Relaxed crystal structures

Cu3AsSe4 (I-42m), relaxed in HSE06:
{"group": "I-42m", "cell": {"a": 5.602, "c": 11.04}, "sites": [["As", "2a", 0, 0, 0], ["Cu", "2b", 0, 0, 0.5], ["Cu", "4d", 0, 0.5, 0.25], ["Se", "8i", 0.244, 0.244, 0.126]]}

CuGaSe2 (C222), relaxed in HSE06:
{"group": "C222", "cell": {"a": 5.668, "b": 16.663, "c": 5.624}, "sites": [["Cu", "2a", 0, 0, 0], ["Cu", "4h", 0, 0.1685, 0.5], ["Ga", "2c", 0.5, 0, 0.5], ["Ga", "4g", 0, 0.3345, 0], ["Se", "8l", 0.2481, 0.0836, 0.2538], ["Se", "4k", 0.25, 0.25, 0.7539]]}

CuGaSe2 (Pmc21), relaxed in HSE06:
{"group": "Pmc2_1", "cell": {"a": 3.918, "b": 6.92, "c": 6.539}, "sites": [["Cu", "2a", 0, 0.3282, 0], ["Ga", "2b", 0.5, 0.8406, -0.0085], ["Se", "2a", 0, 0.3374, 0.371], ["Se", "2b", 0.5, 0.8328, 0.3638]]}

Cu3NbSe4 (I-42m), relaxed in HSE06:
{"group": "I-42m", "cell": {"a": 5.651, "c": 11.185}, "sites": [["Nb", "2a", 0, 0, 0], ["Cu", "2b", 0, 0, 0.5], ["Cu", "4d", 0, 0.5, 0.25], ["Se", "8i", 0.2472, 0.2472, 0.1251]]}
